Relaxed structures: Lu2PbI2

Biaxial strain was applied to Lu2PbI2 in the (0001) plane. Positive strain is tensile. Indices refer to the conventional cell of the ordered crystal (R-3m). The atoms and the rest of the lattice relaxed, so that the only stress is the imposed one.

Lu2PbI2 (R-3m), -0.75% biaxial strain in the (0001) plane, relaxed in r2SCAN+D3(BJ) (our DFT code):
{"group": "R-3m", "cell": {"a": 4.282, "c": 31.633}, "sites": [["I", "6c", 0, 0, 0.2211], ["Lu", "6c", 0, 0, 0.3855], ["Pb", "3a", 0, 0, 0]]}

Lu2PbI2 (R-3m), -0.75% biaxial strain in the (0001) plane, relaxed in rVV10 (our DFT code):
{"group": "R-3m", "cell": {"a": 4.335, "c": 31.517}, "sites": [["I", "6c", 0, 0, 0.2189], ["Lu", "6c", 0, 0, 0.3869], ["Pb", "3a", 0, 0, 0]]}

Lu2PbI2 (R-3m), -0.75% biaxial strain in the (0001) plane, relaxed in BEEF-vdW (VASP):
{"group": "R-3m", "cell": {"a": 4.376, "c": 33.212}, "sites": [["I", "6c", 0, 0, 0.2248], ["Lu", "6c", 0, 0, 0.3837], ["Pb", "3a", 0, 0, 0]]}

Lu2PbI2 (R-3m), -0.75% biaxial strain in the (0001) plane, relaxed in HSE06+D3(BJ) (our DFT code):
{"group": "R-3m", "cell": {"a": 4.247, "c": 30.775}, "sites": [["I", "6c", 0, 0, 0.2184], ["Lu", "6c", 0, 0, 0.3869], ["Pb", "3a", 0, 0, 0]]}

Lu2PbI2 (R-3m), -0.75% biaxial strain in the (0001) plane, relaxed in optB88-vdW (CP2K):
{"group": "R-3m", "cell": {"a": 4.31, "c": 32.067}, "sites": [["I", "6c", 0, 0, 0.2211], ["Lu", "6c", 0, 0, 0.3855], ["Pb", "3a", 0, 0, 0]]}

Lu2PbI2 (R-3m), -1.5% biaxial strain in the (0001) plane, relaxed in r2SCAN+D3(BJ) (our DFT code):
{"group": "R-3m", "cell": {"a": 4.25, "c": 31.795}, "sites": [["I", "6c", 0, 0, 0.2209], ["Lu", "6c", 0, 0, 0.3856], ["Pb", "3a", 0, 0, 0]]}

Lu2PbI2 (R-3m), -1.5% biaxial strain in the (0001) plane, relaxed in rVV10 (our DFT code):
{"group": "R-3m", "cell": {"a": 4.302, "c": 31.71}, "sites": [["I", "6c", 0, 0, 0.2188], ["Lu", "6c", 0, 0, 0.3871], ["Pb", "3a", 0, 0, 0]]}

Lu2PbI2 (R-3m), -1.5% biaxial strain in the (0001) plane, relaxed in BEEF-vdW (VASP):
{"group": "R-3m", "cell": {"a": 4.343, "c": 33.375}, "sites": [["I", "6c", 0, 0, 0.2246], ["Lu", "6c", 0, 0, 0.3839], ["Pb", "3a", 0, 0, 0]]}

Lu2PbI2 (R-3m), -1.5% biaxial strain in the (0001) plane, relaxed in HSE06+D3(BJ) (our DFT code):
{"group": "R-3m", "cell": {"a": 4.215, "c": 30.944}, "sites": [["I", "6c", 0, 0, 0.2182], ["Lu", "6c", 0, 0, 0.387], ["Pb", "3a", 0, 0, 0]]}

Lu2PbI2 (R-3m), -1.5% biaxial strain in the (0001) plane, relaxed in optB88-vdW (CP2K):
{"group": "R-3m", "cell": {"a": 4.277, "c": 32.308}, "sites": [["I", "6c", 0, 0, 0.2212], ["Lu", "6c", 0, 0, 0.3855], ["Pb", "3a", 0, 0, 0]]}

Lu2PbI2 (R-3m), -2.25% biaxial strain in the (0001) plane, relaxed in r2SCAN+D3(BJ) (our DFT code):
{"group": "R-3m", "cell": {"a": 4.217, "c": 31.959}, "sites": [["I", "6c", 0, 0, 0.2208], ["Lu", "6c", 0, 0, 0.3858], ["Pb", "3a", 0, 0, 0]]}

Lu2PbI2 (R-3m), -2.25% biaxial strain in the (0001) plane, relaxed in rVV10 (our DFT code):
{"group": "R-3m", "cell": {"a": 4.27, "c": 31.909}, "sites": [["I", "6c", 0, 0, 0.2187], ["Lu", "6c", 0, 0, 0.3873], ["Pb", "3a", 0, 0, 0]]}

Lu2PbI2 (R-3m), -2.25% biaxial strain in the (0001) plane, relaxed in BEEF-vdW (VASP):
{"group": "R-3m", "cell": {"a": 4.31, "c": 33.525}, "sites": [["I", "6c", 0, 0, 0.2243], ["Lu", "6c", 0, 0, 0.3842], ["Pb", "3a", 0, 0, 0]]}

Lu2PbI2 (R-3m), -2.25% biaxial strain in the (0001) plane, relaxed in HSE06+D3(BJ) (our DFT code):
{"group": "R-3m", "cell": {"a": 4.183, "c": 31.116}, "sites": [["I", "6c", 0, 0, 0.2181], ["Lu", "6c", 0, 0, 0.3872], ["Pb", "3a", 0, 0, 0]]}

Lu2PbI2 (R-3m), -2.25% biaxial strain in the (0001) plane, relaxed in optB88-vdW (CP2K):
{"group": "R-3m", "cell": {"a": 4.244, "c": 32.579}, "sites": [["I", "6c", 0, 0, 0.2214], ["Lu", "6c", 0, 0, 0.3855], ["Pb", "3a", 0, 0, 0]]}

Lu2PbI2 (R-3m), -2.25% biaxial strain in the (0001) plane, other dimensions held, relaxed in r2SCAN+D3(BJ) (our DFT code):
{"group": "R-3m", "cell": {"a": 4.217, "c": 31.471}, "sites": [["I", "6c", 0, 0, 0.2196], ["Lu", "6c", 0, 0, 0.3864], ["Pb", "3a", 0, 0, 0]]}

Lu2PbI2 (R-3m), -2.25% biaxial strain in the (0001) plane, other dimensions held, relaxed in rVV10 (our DFT code):
{"group": "R-3m", "cell": {"a": 4.27, "c": 31.332}, "sites": [["I", "6c", 0, 0, 0.2175], ["Lu", "6c", 0, 0, 0.3879], ["Pb", "3a", 0, 0, 0]]}

Lu2PbI2 (R-3m), -2.25% biaxial strain in the (0001) plane, other dimensions held, relaxed in BEEF-vdW (VASP):
{"group": "R-3m", "cell": {"a": 4.31, "c": 33.051}, "sites": [["I", "6c", 0, 0, 0.2231], ["Lu", "6c", 0, 0, 0.3849], ["Pb", "3a", 0, 0, 0]]}

Lu2PbI2 (R-3m), -2.25% biaxial strain in the (0001) plane, other dimensions held, relaxed in HSE06+D3(BJ) (our DFT code):
{"group": "R-3m", "cell": {"a": 4.183, "c": 30.605}, "sites": [["I", "6c", 0, 0, 0.217], ["Lu", "6c", 0, 0, 0.3878], ["Pb", "3a", 0, 0, 0]]}

Lu2PbI2 (R-3m), -2.25% biaxial strain in the (0001) plane, other dimensions held, relaxed in optB88-vdW (CP2K):
{"group": "R-3m", "cell": {"a": 4.244, "c": 31.819}, "sites": [["I", "6c", 0, 0, 0.2192], ["Lu", "6c", 0, 0, 0.3869], ["Pb", "3a", 0, 0, 0]]}
